Relaxed structures from a DFT study of a Si dangling bond (backed by three Si, a centre of the Pb family) near the interface of SiO2 on Si(110)

They can include metastable forms and reference structures, such as a clean host or a free molecule. Learned potentials proposed many of the starting structures, and made any amorphous part.

A reaction's end (FH6O73Si152, net moment 1 μB), relaxed in r2SCAN:
232
Lattice="10.8886 0 0 0 11.5491 0 -0.1241 0.8352 31.0585" pbc="T T T"
Si 1.526 4.097 0.527
Si 1.504 0.317 0.606
Si 7.93 2.158 0.62
Si 7.964 6.083 0.637
Si 2.87 6.046 0.676
Si 1.44 7.899 0.668
Si 2.728 9.869 0.699
Si 6.631 0.209 0.826
Si 2.91 2.2 0.758
Si 6.677 4.133 0.842
Si 8.074 9.927 0.801
Si 6.692 8.037 0.855
Si 9.506 2.199 2.427
Si 0.033 4.115 2.427
Si 9.524 6.04 2.446
Si 0.017 0.298 2.487
Si -0.001 7.958 2.548
Si 9.546 9.909 2.615
Si 4.074 6.041 2.694
Si 3.996 9.884 2.688
Si 5.35 0.249 2.757
Si 4.055 2.207 2.781
Si 5.404 4.119 2.777
Si 5.386 7.994 2.771
Si 8.188 2.195 4.445
Si 1.296 0.281 4.502
Si 1.29 4.126 4.467
Si 8.191 6.042 4.453
Si 1.302 7.964 4.528
Si 6.82 0.27 4.571
Si 2.64 2.205 4.61
Si 6.838 4.12 4.593
Si 2.657 6.043 4.553
Si 6.831 7.97 4.595
Si 2.639 9.897 4.575
Si 8.184 9.899 4.55
Si 9.501 2.195 6.414
Si 10.851 4.125 6.419
Si 9.498 6.05 6.423
Si 5.426 0.275 6.473
Si 10.858 0.274 6.452
Si 4.059 2.202 6.485
Si 5.435 4.122 6.486
Si 4.06 6.042 6.456
Si 5.426 7.969 6.487
Si 10.858 7.967 6.468
Si 4.057 9.898 6.466
Si 9.509 9.896 6.485
Si 8.137 2.197 8.35
Si 1.337 4.123 8.348
Si 1.345 0.273 8.377
Si 6.775 0.273 8.399
Si 2.703 2.2 8.399
Si 6.779 4.122 8.408
Si 2.707 6.044 8.382
Si 8.133 6.051 8.355
Si 1.347 7.969 8.387
Si 6.771 7.972 8.417
Si 2.708 9.896 8.402
Si 8.134 9.896 8.395
Si 4.057 2.198 10.32
Si 9.502 2.194 10.274
Si -0.031 4.125 10.271
Si 5.42 4.122 10.33
Si 4.061 6.047 10.312
Si 9.501 6.053 10.276
Si -0.016 7.972 10.316
Si 5.42 7.974 10.348
Si 4.059 9.897 10.339
Si 9.509 9.893 10.306
Si -0.022 11.819 10.305
Si 5.418 11.822 10.322
Si 2.68 2.197 12.224
Si 8.142 2.193 12.203
Si 1.328 4.128 12.198
Si 6.787 4.124 12.246
Si 2.696 6.048 12.225
Si 8.146 6.053 12.206
Si 8.159 9.896 12.233
Si 1.328 11.815 12.245
Si 6.786 11.811 12.236
Si 1.341 7.976 12.255
Si 6.786 7.982 12.275
Si 2.701 9.9 12.271
Si 4.062 2.184 14.121
Si 9.519 2.19 14.109
Si -0.026 4.122 14.123
Si 4.077 6.062 14.133
Si 9.51 6.064 14.12
Si 5.413 4.111 14.166
Si -0.012 7.977 14.192
Si 5.41 7.986 14.205
Si 4.038 9.902 14.225
Si 9.504 9.887 14.166
Si -0.018 11.815 14.187
Si 5.414 11.824 14.152
Si 8.209 2.193 16.045
Si 1.463 4.107 15.951
Si 2.711 6.072 16.032
Si 8.094 6.056 15.992
Si 8.056 9.882 16.026
Si 2.773 2.163 16.074
Si 6.798 4.105 16.07
Si 1.325 11.847 16.141
Si 6.785 11.844 16.058
Si 1.297 7.973 16.169
Si 6.693 7.972 16.187
Si 2.673 9.899 16.181
Si 0.156 4.192 17.833
Si 9.51 5.96 17.833
Si 4.198 2.195 17.923
Si 9.371 9.945 17.929
Si 9.634 2.313 17.951
Si 5.459 4.135 18.022
Si 4.017 6.001 17.975
Si 10.69 7.984 18.037
Si 5.461 11.795 18.005
Si 10.81 11.772 18.062
Si 5.279 7.948 18.164
Si 3.983 9.987 18.171
O 8.591 2.772 19.149
O 8.594 5.527 19.142
O 1.032 4.282 19.292
O 3.051 5.987 19.318
O 8.497 10.071 19.33
O 6.423 11.722 19.339
O 6.369 4.15 19.405
O 0.683 11.337 19.448
O 3.116 10.318 19.545
H 1.613 2.879 19.625
O 6.089 7.665 19.593
Si 7.954 4.152 19.722
F 2.023 2.026 19.756
Si 1.9 5.332 20.224
Si 0.291 7.915 20.335
Si 7.422 10.843 20.253
Si 1.756 10.596 20.398
O 0.944 6.488 20.796
O 1.2 9.146 20.865
H 9.852 8.002 20.974
Si 6.102 8.182 21.121
O 6.646 9.706 21.105
O 8.292 4.137 21.276
O 8.1 11.875 21.296
O 2.512 4.482 21.439
O 1.935 11.451 21.747
O 4.618 8.213 21.784
O 6.978 7.204 22.092
O 3.139 2.08 22.422
O 4.965 3.985 22.352
Si 3.374 3.673 22.523
Si 8.738 4.609 22.735
Si 7.716 0.835 22.784
O 6.627 2.021 22.776
O 9.192 6.172 22.805
Si 2.09 0.969 22.947
O 9.982 3.731 23.242
Si 8.098 7.276 23.28
O 0.725 1.707 23.416
Si 6.096 3.416 23.381
Si 4.439 8.335 23.392
O 8.412 8.87 23.444
O 9.049 1.281 23.55
O 7.379 4.38 23.61
O 7.026 11.175 23.574
O 3.19 9.265 23.767
Si 10.225 2.297 23.961
O 2.945 4.075 24.043
O 4.131 6.858 24.002
O 5.812 8.936 24.025
Si 7.224 9.718 24.195
O 2.663 11.757 24.262
H 0.349 9.182 24.639
O 0.766 10.046 24.623
O 5.345 3.268 24.821
O 7.827 6.852 24.841
Si 2.364 10.245 24.76
Si 3.898 3.799 25.336
Si 3.618 6.694 25.535
O 10.134 2.536 25.569
O 2.014 6.96 25.629
O 7.587 9.92 25.757
O 10.296 7.163 25.906
O 9.084 4.887 26.123
O 4.008 5.229 26.101
Si 8.817 6.481 26.074
H 6.69 0.712 26.286
O 3.252 2.68 26.29
O 2.848 10.002 26.293
O 4.38 7.842 26.369
Si 9.469 3.438 26.737
Si 0.814 7.027 26.709
Si 6.768 10.889 26.784
O 5.297 10.287 26.961
Si 4.069 9.272 27.064
O 8.129 2.8 27.398
O 8.145 7.042 27.429
O 1.372 1.293 27.569
O 0.885 5.735 27.649
Si 2.649 2.267 27.718
O 1.021 8.284 27.689
O 10.477 3.573 28.002
O 7.477 10.858 28.237
O 9.864 12.016 28.343
O 2.179 3.612 28.498
O 9.689 9.413 28.494
O 3.744 1.471 28.611
Si 0.8 4.45 28.601
O 3.855 8.892 28.626
O 7.378 4.952 28.704
Si 0.541 12.111 28.744
O 5.928 2.837 28.845
Si 7.451 3.353 28.764
Si 7.419 6.551 28.78
O 5.91 7.141 28.859
Si 0.363 9.168 28.852
O 1.115 10.603 28.917
Si 8.934 10.793 28.882
Si 4.76 7.99 29.628
Si 4.806 2.048 29.684
O 8.301 2.909 30.085
O 0.565 4.87 30.146
O 8.297 6.982 30.086
O 0.673 1.324 30.17
O 0.476 8.499 30.316
O 3.764 6.989 30.428
O 5.53 0.884 30.541
O 8.86 10.874 30.49
O 5.514 8.993 30.645
H 3.545 10.704 30.615
O 4.007 3.026 30.696
H 5.591 5.03 30.771

A reaction's end (FH6O73Si152, net moment 1 μB), relaxed in r2SCAN:
232
Lattice="10.8886 0 0 0 11.5491 0 -0.1241 0.8352 31.0585" pbc="T T T"
Si 1.526 4.099 0.53
Si 1.502 0.318 0.604
Si 7.927 2.16 0.623
Si 7.962 6.085 0.637
Si 2.869 6.048 0.677
Si 1.439 7.9 0.667
Si 2.726 9.87 0.698
Si 6.629 0.21 0.829
Si 2.908 2.201 0.763
Si 6.674 4.135 0.843
Si 8.072 9.929 0.8
Si 6.69 8.039 0.853
Si 9.504 2.202 2.427
Si 0.031 4.118 2.427
Si 9.521 6.043 2.446
Si 0.014 0.3 2.484
Si -0.003 7.961 2.546
Si 9.544 9.911 2.615
Si 4.072 6.045 2.695
Si 3.993 9.886 2.687
Si 5.347 0.251 2.759
Si 4.053 2.209 2.785
Si 5.4 4.122 2.777
Si 5.384 7.997 2.77
Si 8.184 2.198 4.443
Si 1.294 0.285 4.498
Si 1.288 4.129 4.465
Si 8.188 6.045 4.452
Si 1.298 7.967 4.526
Si 6.817 0.273 4.571
Si 2.637 2.209 4.615
Si 6.835 4.124 4.592
Si 2.654 6.047 4.552
Si 6.829 7.974 4.593
Si 2.636 9.9 4.573
Si 8.182 9.903 4.55
Si 10.855 0.279 6.446
Si 9.498 2.199 6.41
Si 10.848 4.129 6.414
Si 9.495 6.053 6.422
Si 5.423 0.28 6.474
Si 4.056 2.207 6.493
Si 5.431 4.127 6.484
Si 4.057 6.047 6.454
Si 5.425 7.974 6.484
Si 10.854 7.972 6.466
Si 4.054 9.902 6.464
Si 9.506 9.902 6.485
Si 8.134 2.202 8.345
Si 1.335 4.128 8.341
Si 1.343 0.278 8.368
Si 6.771 0.279 8.399
Si 2.7 2.206 8.41
Si 6.775 4.127 8.406
Si 2.702 6.05 8.38
Si 8.13 6.055 8.354
Si 1.342 7.975 8.383
Si 6.769 7.978 8.414
Si 2.704 9.901 8.398
Si 8.131 9.902 8.397
Si -0.024 0.277 10.292
Si 5.412 0.279 10.322
Si 4.052 2.204 10.34
Si 9.5 2.2 10.266
Si -0.032 4.131 10.262
Si 5.415 4.128 10.327
Si 4.059 6.054 10.307
Si 9.498 6.058 10.273
Si -0.021 7.979 10.312
Si 5.417 7.98 10.342
Si 4.056 9.902 10.333
Si 9.504 9.902 10.31
Si 8.137 2.199 12.194
Si 1.329 4.139 12.185
Si 6.78 4.127 12.24
Si 2.7 6.058 12.224
Si 8.138 6.06 12.201
Si 1.337 7.981 12.249
Si 8.149 9.903 12.238
Si 1.33 11.818 12.225
Si 6.774 11.823 12.237
Si 2.675 2.204 12.258
Si 6.782 7.99 12.267
Si 2.7 9.904 12.265
Si 9.524 2.194 14.088
Si -0.036 4.136 14.091
Si 4.087 6.079 14.13
Si 9.498 6.073 14.116
Si -0.026 11.811 14.145
Si 4.054 2.199 14.169
Si 5.406 4.119 14.162
Si -0.012 7.979 14.186
Si 5.421 8.003 14.205
Si 4.036 9.908 14.22
Si 9.498 9.888 14.17
Si 5.404 11.832 14.16
Si 1.437 4.146 15.916
Si 8.219 2.202 16.022
Si 6.807 4.104 16.047
Si 2.725 6.072 16.026
Si 8.085 6.065 15.991
Si 6.803 11.852 16.041
Si 8.09 9.9 16.063
Si 1.298 11.81 16.093
Si 1.31 7.968 16.155
Si 6.705 7.992 16.191
Si 2.678 9.894 16.176
Si 2.69 2.166 16.258
H 1.999 2.287 17.696
Si 0.175 4.208 17.832
Si 9.514 5.955 17.814
Si 9.645 2.337 17.918
Si 5.505 4.145 18.011
Si 4.034 5.981 17.971
Si 10.704 7.964 18.007
Si 9.426 9.949 17.975
Si -0.057 11.813 18.039
Si 5.515 11.757 17.999
Si 4.261 2.172 18.067
Si 5.285 7.937 18.161
Si 3.997 9.976 18.166
O 8.601 2.788 19.12
O 8.622 5.548 19.149
O 1.002 4.356 19.267
O 3.12 5.923 19.334
O 6.493 11.651 19.317
O 6.4 4.19 19.405
O 8.572 10.026 19.391
O 0.864 11.602 19.389
F 3.475 2.184 19.485
O 6.093 7.663 19.592
O 3.146 10.304 19.55
Si 7.987 4.167 19.719
Si 1.91 5.317 20.21
Si 0.301 7.922 20.298
Si 7.47 10.803 20.278
Si 1.776 10.672 20.356
O 1.054 6.562 20.788
O 1.082 9.268 20.754
H 9.865 7.941 20.944
Si 6.107 8.164 21.125
O 6.672 9.68 21.125
O 8.333 4.123 21.27
O 8.117 11.861 21.313
O 2.48 4.485 21.458
O 1.952 11.47 21.738
O 4.62 8.206 21.783
O 6.974 7.18 22.098
O 4.955 3.982 22.346
O 3.121 2.088 22.423
Si 3.361 3.681 22.52
Si 8.748 4.601 22.736
Si 7.711 0.83 22.793
O 6.62 2.014 22.764
O 9.198 6.165 22.81
Si 2.089 0.971 22.957
O 9.985 3.727 23.265
Si 8.097 7.263 23.283
O 0.714 1.685 23.431
Si 6.089 3.412 23.368
Si 4.436 8.327 23.39
O 8.405 8.859 23.445
O 9.034 1.284 23.572
O 7.376 4.374 23.59
O 7.018 11.169 23.578
O 3.183 9.256 23.759
Si 10.221 2.29 23.977
O 2.946 4.075 24.049
O 4.13 6.851 24.003
O 5.806 8.929 24.027
Si 7.219 9.71 24.195
O 2.669 11.75 24.262
H 0.348 9.179 24.624
O 0.766 10.043 24.621
O 5.349 3.264 24.813
O 7.825 6.84 24.845
Si 2.365 10.237 24.757
Si 3.903 3.795 25.335
Si 3.621 6.687 25.537
O 10.137 2.526 25.586
O 2.017 6.952 25.634
O 7.584 9.912 25.758
O 10.296 7.157 25.905
O 9.084 4.879 26.13
O 4.016 5.223 26.104
Si 8.817 6.474 26.076
H 6.689 0.707 26.281
O 3.262 2.675 26.292
O 2.849 9.994 26.289
O 4.382 7.836 26.37
Si 9.469 3.433 26.747
Si 0.814 7.023 26.709
Si 6.767 10.885 26.782
O 5.295 10.283 26.964
Si 4.069 9.266 27.062
O 8.126 2.796 27.405
O 8.147 7.039 27.431
O 1.374 1.292 27.567
Si 2.651 2.266 27.718
O 0.88 5.734 27.653
O 1.018 8.282 27.687
O 10.474 3.57 28.013
O 7.476 10.859 28.236
O 9.864 12.016 28.342
O 2.18 3.612 28.496
O 9.688 9.414 28.495
O 3.741 1.47 28.617
Si 0.8 4.449 28.604
O 3.852 8.888 28.625
O 7.377 4.951 28.709
Si 0.542 12.111 28.741
O 5.924 2.838 28.849
Si 7.448 3.352 28.768
Si 7.42 6.55 28.781
Si 0.362 9.168 28.849
O 5.911 7.141 28.86
O 1.115 10.603 28.915
Si 8.933 10.795 28.88
Si 4.759 7.99 29.628
Si 4.803 2.048 29.688
O 8.298 2.908 30.089
O 0.567 4.869 30.149
O 8.297 6.983 30.088
O 0.674 1.325 30.168
O 0.476 8.499 30.315
O 3.765 6.989 30.43
O 5.528 0.885 30.545
O 8.857 10.878 30.489
O 5.511 8.995 30.644
H 3.543 10.706 30.614
O 4.005 3.027 30.701
H 5.589 5.031 30.772

A reaction's end (FH6O73Si152, net moment 1 μB), relaxed in r2SCAN:
232
Lattice="10.8886 0 0 0 11.5491 0 -0.1241 0.8352 31.0585" pbc="T T T"
Si 1.523 4.101 0.532
Si 1.503 0.319 0.609
Si 7.928 2.162 0.626
Si 7.963 6.084 0.637
Si 2.868 6.05 0.678
Si 1.439 7.901 0.67
Si 2.727 9.871 0.7
Si 6.635 0.211 0.836
Si 2.907 2.204 0.765
Si 6.674 4.137 0.845
Si 8.075 9.927 0.806
Si 6.692 8.038 0.858
Si 9.507 2.202 2.428
Si 0.032 4.118 2.431
Si 9.523 6.043 2.445
Si 0.017 0.3 2.488
Si -0.001 7.96 2.548
Si 9.547 9.91 2.618
Si 4.074 6.043 2.695
Si 3.996 9.886 2.688
Si 5.349 0.251 2.762
Si 4.054 2.209 2.784
Si 5.402 4.121 2.779
Si 5.385 7.996 2.773
Si 8.188 2.197 4.445
Si 1.297 0.283 4.501
Si 1.291 4.128 4.469
Si 8.191 6.044 4.451
Si 1.302 7.965 4.527
Si 6.821 0.272 4.573
Si 2.639 2.207 4.611
Si 6.839 4.122 4.592
Si 2.657 6.045 4.553
Si 6.832 7.972 4.595
Si 2.64 9.899 4.575
Si 8.185 9.901 4.551
Si 10.858 0.276 6.45
Si 9.503 2.197 6.413
Si 10.852 4.127 6.419
Si 9.5 6.052 6.421
Si 5.428 0.277 6.474
Si 4.061 2.204 6.482
Si 5.436 4.124 6.484
Si 4.061 6.043 6.455
Si 5.428 7.971 6.487
Si 10.859 7.969 6.466
Si 4.059 9.899 6.465
Si 9.51 9.898 6.484
Si 8.139 2.199 8.347
Si 1.339 4.125 8.348
Si 1.347 0.274 8.372
Si 6.778 0.275 8.398
Si 2.704 2.202 8.393
Si 6.782 4.124 8.405
Si 2.708 6.046 8.381
Si 8.135 6.053 8.352
Si 1.349 7.971 8.383
Si 6.773 7.974 8.415
Si 2.71 9.898 8.4
Si 8.136 9.897 8.393
Si 4.06 2.2 10.31
Si 9.505 2.196 10.271
Si -0.028 4.127 10.271
Si 5.423 4.124 10.325
Si 4.064 6.048 10.309
Si 9.504 6.054 10.271
Si -0.013 7.973 10.311
Si 5.422 7.975 10.345
Si 4.063 9.899 10.335
Si 9.511 9.894 10.303
Si -0.02 11.82 10.299
Si 5.421 11.824 10.319
Si 2.684 2.198 12.211
Si 8.144 2.194 12.198
Si 1.332 4.129 12.198
Si 6.788 4.126 12.241
Si 2.701 6.049 12.223
Si 8.149 6.054 12.2
Si 1.348 7.977 12.247
Si 8.161 9.896 12.229
Si 1.333 11.817 12.235
Si 6.789 11.811 12.233
Si 6.788 7.983 12.272
Si 2.704 9.903 12.265
Si 4.064 2.182 14.105
Si 9.523 2.191 14.102
Si -0.023 4.123 14.124
Si 4.08 6.064 14.133
Si 9.515 6.067 14.11
Si 5.418 11.823 14.15
Si 5.413 4.111 14.158
Si -0.004 7.977 14.18
Si 5.412 7.99 14.203
Si 4.04 9.904 14.219
Si 9.512 9.885 14.157
Si -0.016 11.816 14.172
Si 2.767 2.165 16.046
Si 8.21 2.196 16.033
Si 1.457 4.106 15.959
Si 2.711 6.067 16.032
Si 8.095 6.064 15.975
Si 8.077 9.885 16.024
Si 6.81 4.111 16.05
Si 1.325 11.847 16.124
Si 6.796 11.838 16.053
Si 1.299 7.97 16.16
Si 6.698 7.98 16.184
Si 2.671 9.898 16.174
Si 4.25 2.196 17.831
Si 9.509 5.941 17.808
Si 9.633 2.322 17.936
Si 0.171 4.185 17.861
Si 9.393 9.947 17.934
Si 5.477 4.14 17.994
Si 4.019 5.988 17.972
Si 10.686 7.967 18.02
Si 5.468 11.782 17.989
Si 10.812 11.798 18.044
Si 5.274 7.943 18.157
Si 3.976 9.982 18.166
O 8.586 2.76 19.141
O 8.59 5.517 19.125
O 0.978 4.346 19.305
O 3.09 5.934 19.333
O 8.508 10.081 19.33
O 6.411 11.715 19.341
O 6.365 4.139 19.395
O 0.733 11.487 19.441
O 3.098 10.299 19.543
O 6.085 7.663 19.589
Si 7.952 4.143 19.706
F 2.594 1.937 19.836
Si 1.889 5.327 20.215
Si 7.422 10.842 20.247
Si 0.28 7.917 20.314
Si 1.737 10.633 20.372
H 2.855 1.948 20.755
O 1.012 6.547 20.807
O 1.099 9.22 20.829
H 9.834 7.955 20.943
Si 6.105 8.179 21.114
O 6.654 9.701 21.103
O 8.282 4.131 21.266
O 8.09 11.877 21.297
O 2.486 4.523 21.481
O 1.935 11.462 21.747
O 4.622 8.214 21.787
O 6.978 7.199 22.088
O 3.054 2.107 22.327
O 4.94 3.971 22.375
Si 3.346 3.713 22.545
Si 8.731 4.601 22.722
Si 7.699 0.825 22.785
O 6.603 2.009 22.783
O 9.191 6.16 22.802
Si 2.057 0.961 22.963
O 9.97 3.717 23.24
Si 8.1 7.27 23.273
Si 6.089 3.408 23.391
Si 4.445 8.331 23.392
O 8.417 8.864 23.44
O 0.706 1.69 23.452
O 9.028 1.274 23.561
O 7.373 4.372 23.602
O 7.011 11.162 23.571
O 3.208 9.28 23.77
Si 10.198 2.292 23.975
O 4.115 6.856 24
O 5.82 8.916 24.035
O 2.925 4.011 24.08
Si 7.228 9.708 24.194
O 2.708 11.785 24.254
H 0.36 9.246 24.601
O 0.791 10.104 24.602
O 5.349 3.265 24.836
O 7.824 6.847 24.835
Si 2.392 10.268 24.759
Si 3.905 3.785 25.367
Si 3.606 6.695 25.535
O 10.116 2.534 25.58
O 2.002 6.954 25.626
O 7.602 9.917 25.753
O 10.287 7.164 25.91
O 9.075 4.886 26.127
O 4.001 5.229 26.099
Si 8.808 6.481 26.073
H 6.704 0.708 26.283
O 3.278 2.666 26.327
O 2.856 10.022 26.294
O 4.364 7.844 26.368
Si 9.457 3.441 26.748
Si 0.806 7.027 26.711
Si 6.779 10.884 26.779
O 5.306 10.281 26.944
Si 4.072 9.278 27.064
O 8.117 2.8 27.404
O 8.132 7.042 27.426
O 1.365 1.295 27.573
Si 2.644 2.262 27.745
O 0.879 5.737 27.653
O 1.022 8.288 27.683
O 10.468 3.576 28.008
O 7.476 10.849 28.237
O 9.858 12.013 28.345
O 2.171 3.614 28.508
O 9.69 9.409 28.495
O 3.727 1.46 28.645
Si 0.792 4.454 28.609
O 3.858 8.905 28.626
O 7.361 4.953 28.7
Si 0.535 12.111 28.748
O 5.914 2.832 28.843
Si 7.436 3.354 28.768
Si 7.409 6.551 28.779
O 5.902 7.147 28.856
Si 0.364 9.167 28.852
O 1.113 10.604 28.916
Si 8.932 10.788 28.885
Si 4.757 7.997 29.631
Si 4.801 2.046 29.7
O 8.29 2.913 30.086
O 8.291 6.98 30.083
O 0.668 1.324 30.173
O 0.557 4.875 30.152
O 0.48 8.496 30.314
O 3.758 6.997 30.424
O 8.858 10.871 30.492
O 5.533 0.885 30.551
O 5.514 8.997 30.646
H 3.542 10.706 30.614
O 4.009 3.033 30.706
H 5.591 5.033 30.772

A reaction's end (FH6O73Si152, net moment 1 μB), relaxed in r2SCAN:
232
Lattice="10.8886 0 0 0 11.5491 0 -0.1241 0.8352 31.0585" pbc="T T T"
Si 1.525 4.099 0.527
Si 1.504 0.319 0.607
Si 7.932 2.161 0.618
Si 7.964 6.085 0.634
Si 2.87 6.048 0.678
Si 1.441 7.901 0.669
Si 2.728 9.872 0.698
Si 6.634 0.212 0.829
Si 2.911 2.203 0.76
Si 6.677 4.136 0.841
Si 8.073 9.928 0.803
Si 6.691 8.038 0.854
Si 9.507 2.205 2.426
Si 0.034 4.12 2.428
Si 9.524 6.046 2.444
Si 0.019 0.304 2.489
Si -0.001 7.964 2.547
Si 9.547 9.914 2.616
Si 4.074 6.045 2.695
Si 3.997 9.89 2.687
Si 5.351 0.255 2.759
Si 4.055 2.212 2.784
Si 5.405 4.123 2.775
Si 5.386 7.999 2.771
Si 8.189 2.202 4.444
Si 1.298 0.289 4.503
Si 1.292 4.133 4.468
Si 8.193 6.049 4.451
Si 1.303 7.972 4.527
Si 6.821 0.278 4.573
Si 2.641 2.213 4.615
Si 6.84 4.127 4.59
Si 2.658 6.051 4.553
Si 6.833 7.978 4.594
Si 2.641 9.905 4.575
Si 8.185 9.908 4.552
Si 9.503 2.205 6.413
Si 10.854 4.135 6.419
Si 9.501 6.06 6.422
Si 5.429 0.286 6.477
Si 10.859 0.284 6.453
Si 4.061 2.212 6.492
Si 5.437 4.132 6.482
Si 4.062 6.052 6.455
Si 5.429 7.979 6.486
Si 10.859 7.978 6.468
Si 4.06 9.908 6.465
Si 9.51 9.907 6.487
Si 8.139 2.209 8.348
Si 1.34 4.135 8.348
Si 1.348 0.285 8.378
Si 6.776 0.286 8.403
Si 2.705 2.213 8.409
Si 6.781 4.135 8.402
Si 2.708 6.058 8.382
Si 8.136 6.064 8.354
Si 1.349 7.983 8.385
Si 6.774 7.985 8.416
Si 2.711 9.909 8.4
Si 8.136 9.91 8.399
Si -0.016 0.285 10.307
Si 5.418 0.288 10.327
Si 4.056 2.213 10.337
Si 9.507 2.208 10.271
Si -0.027 4.139 10.27
Si 5.42 4.138 10.321
Si 4.061 6.064 10.312
Si 9.507 6.069 10.273
Si -0.012 7.989 10.314
Si 5.423 7.99 10.346
Si 4.062 9.911 10.337
Si 9.511 9.91 10.31
Si 8.145 2.207 12.198
Si 1.33 4.144 12.198
Si 6.796 4.144 12.224
Si 2.694 6.067 12.226
Si 8.15 6.075 12.2
Si 8.16 9.917 12.237
Si 1.335 11.829 12.249
Si 6.787 11.829 12.241
Si 2.684 2.214 12.252
Si 1.339 7.999 12.257
Si 6.787 8.002 12.273
Si 2.707 9.917 12.268
Si 9.529 2.196 14.098
Si -0.033 4.139 14.114
Si 5.423 4.136 14.134
Si 4.078 6.082 14.131
Si 9.516 6.088 14.111
Si 4.078 2.209 14.151
Si -0.02 8.009 14.193
Si 5.411 8.005 14.202
Si 4.04 9.922 14.225
Si 9.488 9.919 14.182
Si -0.007 11.83 14.19
Si 5.417 11.842 14.161
Si 1.445 4.135 15.941
Si 8.23 2.186 16.038
Si 6.854 4.104 15.99
Si 2.695 6.097 16.019
Si 8.11 6.08 15.989
Si 8.032 9.913 16.048
Si 2.79 2.23 16.103
Si 1.338 11.888 16.148
Si 6.749 11.881 16.094
Si 1.296 8.004 16.164
Si 6.692 7.984 16.184
Si 2.677 9.93 16.18
Si 0.176 4.171 17.849
Si 9.528 5.943 17.824
Si 5.513 4.181 17.898
Si 4.008 5.996 17.949
Si 9.376 9.942 17.933
Si 9.644 2.309 17.951
Si 10.691 7.978 18.028
Si 10.809 11.774 18.064
Si 5.44 11.852 18.07
Si 3.885 2.081 18.229
Si 5.279 7.947 18.156
Si 3.974 9.989 18.18
F 2.592 1.428 18.999
O 8.608 5.52 19.138
O 8.61 2.763 19.161
H 4.095 3.119 19.31
O 6.38 4.137 19.298
O 1.043 4.27 19.263
O 3.11 5.907 19.321
O 8.507 10.064 19.338
O 6.437 11.725 19.373
O 3.059 10.219 19.54
O 0.643 11.362 19.48
O 6.082 7.652 19.585
Si 7.953 4.145 19.697
Si 1.911 5.273 20.197
Si 0.286 7.876 20.325
Si 7.436 10.828 20.269
Si 1.716 10.573 20.396
O 0.995 6.475 20.761
H 9.832 7.902 20.939
O 1.118 9.149 20.886
Si 6.101 8.164 21.115
O 6.649 9.686 21.103
O 8.2 4.146 21.268
O 8.119 11.847 21.321
O 2.508 4.47 21.45
O 1.932 11.437 21.734
O 4.618 8.195 21.781
O 6.976 7.181 22.083
O 3.115 2.061 22.371
O 4.964 3.949 22.355
Si 3.368 3.65 22.515
Si 8.707 4.583 22.72
Si 7.717 0.803 22.806
O 6.636 1.995 22.79
O 9.182 6.138 22.803
Si 2.082 0.953 22.935
O 9.947 3.678 23.19
Si 8.095 7.253 23.272
O 0.717 1.684 23.414
Si 6.091 3.388 23.39
Si 4.437 8.314 23.388
O 8.41 8.848 23.433
O 9.045 1.231 23.594
O 7.369 4.357 23.626
O 7.006 11.144 23.578
O 3.195 9.254 23.761
Si 10.215 2.273 23.955
O 2.94 4.029 24.042
O 4.118 6.839 23.997
O 5.814 8.9 24.028
Si 7.222 9.687 24.195
O 2.674 11.752 24.248
H 0.362 9.177 24.588
O 0.774 10.043 24.615
O 5.339 3.24 24.828
O 7.823 6.841 24.836
Si 2.373 10.24 24.751
Si 3.892 3.775 25.337
Si 3.607 6.677 25.531
O 10.141 2.549 25.559
O 2.004 6.946 25.625
O 7.596 9.891 25.754
O 10.29 7.164 25.907
O 9.082 4.886 26.125
O 3.997 5.21 26.092
Si 8.812 6.479 26.072
O 3.249 2.662 26.298
O 2.854 9.999 26.285
H 6.705 12.237 26.276
O 4.367 7.824 26.368
Si 9.47 3.438 26.734
Si 0.808 7.025 26.708
Si 6.776 10.866 26.776
O 5.303 10.266 26.947
Si 4.069 9.26 27.057
O 8.13 2.796 27.395
O 8.137 7.041 27.425
O 1.366 1.29 27.576
Si 2.644 2.261 27.728
O 0.876 5.737 27.654
O 1.025 8.284 27.685
O 10.475 3.57 28.001
O 7.476 10.838 28.234
O 9.859 12.008 28.345
O 2.176 3.612 28.5
O 9.692 9.404 28.496
O 3.737 1.468 28.625
Si 0.796 4.449 28.602
O 3.856 8.891 28.622
O 7.375 4.949 28.701
Si 0.535 12.107 28.749
O 5.927 2.831 28.842
Si 7.45 3.35 28.76
Si 7.416 6.548 28.777
O 5.907 7.139 28.86
Si 0.366 9.163 28.851
O 1.113 10.6 28.921
Si 8.932 10.782 28.882
Si 4.759 7.991 29.627
Si 4.805 2.048 29.688
O 8.3 2.909 30.082
O 0.561 4.867 30.148
O 8.295 6.98 30.083
O 0.665 1.322 30.175
O 0.482 8.493 30.315
O 3.763 6.992 30.428
O 5.531 0.885 30.546
O 8.857 10.868 30.49
O 5.513 8.994 30.643
H 3.545 10.706 30.614
O 4.011 3.03 30.701
H 5.593 5.033 30.769
